Relaxed surfaces of Ti2MoC3 (Pnma)

Miller indices refer to the conventional cell with roughly a = 6.1 Å, b = 4.3 Å, c = 9.2 Å. A slab's termination, or an adsorbate's site, needn't be the most stable one. Unless it was free, the lattice is the bulk crystal's, which may come from another functional.

A (010) slab (36 C, 12 Mo and 24 Ti atoms), relaxed in r2SCAN:
72
Lattice="6.1276 0 0 0 9.186 0 0 0 25.5185" pbc="T T F"
C 0.767 2.299 7.318
C 3.83 2.294 7.318
C 0.764 5.354 7.327
C 3.83 5.353 7.295
C 0.766 8.426 7.295
C 3.828 8.425 7.327
Ti 2.291 0.757 7.433
Ti 5.355 3.836 7.433
Ti 2.296 6.893 7.417
Ti 5.36 6.886 7.417
Mo 5.351 0.79 7.522
Mo 2.287 3.803 7.522
C 2.286 0.766 9.49
C 5.345 0.778 9.477
Ti 0.737 2.299 9.543
Ti 3.801 2.294 9.543
C 2.281 3.815 9.477
C 5.35 3.827 9.49
Ti 0.745 5.367 9.544
Mo 3.848 5.454 9.521
C 2.293 6.886 9.497
C 5.357 6.893 9.497
Mo 0.784 8.325 9.521
Ti 3.809 8.412 9.544
Mo 5.338 0.821 11.605
Mo 2.274 3.772 11.605
Ti 2.283 0.753 11.681
C 0.759 2.29 11.671
C 3.823 2.303 11.671
Ti 5.347 3.84 11.681
C 0.754 5.37 11.678
C 3.827 5.357 11.706
Ti 2.31 6.894 11.674
Ti 5.374 6.885 11.674
C 0.763 8.422 11.706
C 3.818 8.409 11.678
C 2.31 0.777 13.841
C 5.364 0.764 13.812
Ti 0.754 2.301 13.844
Ti 3.818 2.292 13.844
C 2.3 3.829 13.812
C 5.374 3.816 13.841
Ti 0.781 5.346 13.838
C 2.304 6.883 13.847
C 5.368 6.896 13.847
Ti 3.845 8.433 13.838
Mo 3.853 5.414 13.914
Mo 0.789 8.365 13.914
Ti 2.318 0.774 15.974
Mo 5.343 0.861 15.998
C 0.77 2.293 16.022
C 3.834 2.3 16.022
Mo 2.279 3.732 15.998
Ti 5.382 3.819 15.974
C 0.777 5.359 16.028
C 3.846 5.371 16.042
Ti 2.327 6.892 15.975
Ti 5.39 6.887 15.975
C 0.782 8.408 16.042
C 3.841 8.42 16.028
Mo 3.84 5.383 17.997
Mo 0.776 8.396 17.997
Ti 0.768 2.3 18.101
Ti 3.832 2.293 18.101
Ti 0.772 5.35 18.086
Ti 3.836 8.429 18.086
C 2.3 0.761 18.192
C 5.361 0.76 18.224
C 2.298 3.833 18.224
C 5.364 3.832 18.192
C 2.297 6.892 18.2
C 5.361 6.887 18.2

A (203) slab (60 C, 20 Mo and 40 Ti atoms), relaxed in r2SCAN:
120
Lattice="4.3274 0 0 0 25.9895 0 0 0 23.5459" pbc="T T F"
C 1.082 1.095 7.36
C 3.246 3.248 7.445
C 1.082 5.413 7.399
C 3.246 7.577 7.425
C 1.082 9.725 7.424
C 3.246 11.902 7.425
C 1.082 14.066 7.422
C 3.246 16.231 7.398
C 1.082 18.412 7.395
C 3.246 20.582 7.438
C 1.082 22.745 7.416
C 3.246 24.917 7.415
Ti 1.082 3.24 7.544
Ti 3.246 14.057 7.535
Ti 1.082 16.222 7.519
Ti 3.246 18.398 7.499
Ti 1.082 20.582 7.526
Ti 3.246 22.767 7.541
Ti 1.082 24.934 7.507
Mo 3.246 1.1 7.605
Mo 3.246 5.377 7.625
Mo 1.082 7.61 7.612
Ti 3.246 9.739 7.565
Mo 1.082 11.895 7.629
Mo 1.082 1.008 9.642
C 3.246 1.083 9.592
C 1.082 3.249 9.585
Ti 1.082 5.382 9.649
C 3.246 5.406 9.591
C 1.082 7.577 9.613
Ti 3.246 7.6 9.65
C 3.246 9.745 9.598
C 1.082 11.914 9.585
Ti 1.082 14.108 9.649
C 3.246 14.073 9.592
C 1.082 16.242 9.587
Mo 3.246 16.293 9.567
Ti 1.082 18.395 9.608
C 3.246 18.404 9.591
Mo 3.246 20.468 9.601
C 1.082 20.567 9.584
C 3.246 22.752 9.585
Mo 1.082 22.851 9.619
C 1.082 24.91 9.596
Ti 3.246 3.235 9.659
Ti 1.082 9.733 9.656
Ti 3.246 11.924 9.656
Ti 3.246 24.899 9.676
Mo 3.246 5.412 11.706
Ti 1.082 7.561 11.748
Mo 1.082 11.948 11.701
Ti 3.246 22.73 11.748
C 1.082 1.08 11.794
Ti 3.246 1.102 11.791
C 3.246 3.23 11.787
Ti 1.082 3.254 11.791
C 1.082 5.409 11.759
C 3.246 7.572 11.784
C 1.082 9.729 11.778
Mo 3.246 9.708 11.845
C 3.246 11.926 11.768
C 1.082 14.084 11.762
Ti 3.246 14.095 11.798
Mo 1.082 16.243 11.84
C 3.246 16.247 11.787
C 1.082 18.425 11.758
Ti 3.246 18.401 11.755
Ti 1.082 20.554 11.755
C 3.246 20.576 11.752
C 1.082 22.724 11.781
Ti 1.082 24.915 11.798
C 3.246 24.921 11.765
Mo 1.082 1.188 13.945
Ti 3.246 3.261 13.938
Ti 3.246 7.548 13.897
Ti 1.082 9.732 13.89
C 1.082 11.91 13.948
Ti 3.246 11.922 13.89
Ti 1.082 14.056 13.896
C 3.246 14.078 13.933
Ti 3.246 16.274 13.897
Ti 1.082 18.42 13.887
Mo 3.246 20.648 13.904
Ti 1.082 22.746 13.87
C 3.246 22.735 13.95
Mo 3.246 24.794 13.927
C 3.246 1.089 13.962
C 1.082 3.251 13.955
Mo 1.082 5.363 13.979
C 3.246 5.413 13.959
C 1.082 7.582 13.954
C 3.246 9.742 13.961
C 1.082 16.25 13.955
C 3.246 18.407 13.961
C 1.082 20.573 13.953
C 1.082 24.893 13.961
Mo 3.246 9.76 15.917
Mo 3.246 14.045 15.934
Mo 1.082 16.279 15.921
Mo 1.082 20.556 15.941
Ti 3.246 1.074 16.02
Ti 1.082 3.257 16.047
Ti 3.246 5.433 16.027
Ti 1.082 7.598 16.011
Ti 1.082 11.916 15.981
Ti 3.246 18.416 16.001
Ti 3.246 22.711 16.039
Ti 1.082 24.878 16.005
C 1.082 1.073 16.108
C 1.082 5.424 16.148
C 3.246 7.59 16.124
C 1.082 9.754 16.121
C 3.246 11.93 16.121
C 1.082 14.078 16.121
C 3.246 16.243 16.147
C 1.082 18.408 16.101
C 1.082 22.728 16.131
C 3.246 24.9 16.13
C 3.246 3.243 16.151
C 3.246 20.56 16.186

A (102) slab (36 C, 12 Mo and 24 Ti atoms), relaxed in r2SCAN with the first 28 atoms held:
72
Lattice="4.3274 0 0 0 15.3157 0 0 0 25.4107" pbc="T T F"
Ti 1.082 9.635 10.696
C 3.246 9.645 10.71
C 1.082 7.508 11.025
Ti 3.246 7.485 11.039
C 3.246 5.362 11.345
Mo 1.082 5.335 11.427
C 1.082 3.224 11.638
Ti 3.246 3.241 11.644
C 3.246 1.086 11.941
Mo 1.082 1.157 11.892
C 1.082 14.23 12.251
Mo 3.246 14.159 12.301
Ti 1.082 12.075 12.549
C 3.246 12.091 12.555
C 1.082 9.953 12.848
Mo 3.246 9.981 12.766
Ti 1.082 7.831 13.154
C 3.246 7.808 13.167
C 1.082 5.671 13.482
Ti 3.246 5.681 13.497
Ti 1.082 3.515 13.803
C 3.246 3.522 13.777
C 1.082 1.381 14.091
Ti 3.246 1.388 14.065
Ti 1.082 14.538 14.371
C 3.246 14.548 14.386
C 1.082 12.411 14.7
Ti 3.246 12.388 14.714
C 1.082 2.395 7.343
Ti 3.246 2.348 7.414
C 3.246 0.385 7.669
Mo 1.082 0.387 7.883
C 1.082 13.569 7.931
Ti 3.246 13.591 8.1
C 3.246 11.467 8.242
Mo 1.082 11.521 8.418
C 1.082 9.334 8.513
Mo 3.246 9.329 8.747
C 3.246 7.199 8.86
Ti 1.082 7.224 8.98
C 1.082 5.121 9.1
Mo 3.246 5.187 9.332
C 3.246 2.911 9.407
Ti 1.082 3.018 9.355
C 1.082 0.75 9.804
Ti 3.246 0.775 9.879
C 3.246 13.912 10.103
Ti 1.082 13.91 10.177
C 1.082 11.778 10.411
Ti 3.246 11.799 10.434
Mo 1.082 10.247 15.05
C 3.246 10.291 15.013
C 1.082 8.159 15.3
Ti 3.246 8.175 15.26
Mo 1.082 6.128 15.543
C 3.246 6.031 15.604
C 1.082 3.797 16.018
Ti 1.082 1.581 16.116
Mo 3.246 3.628 16.112
C 3.246 1.631 16.278
Mo 3.246 14.814 16.342
C 1.082 14.846 16.557
Ti 1.082 12.711 16.753
C 3.246 12.725 16.855
Ti 3.246 10.6 17.066
C 1.082 10.614 17.209
Ti 1.082 8.493 17.371
C 3.246 8.489 17.476
Ti 3.246 6.397 17.628
C 1.082 6.366 17.765
C 3.246 4.342 18.03
Ti 1.082 4.406 17.97
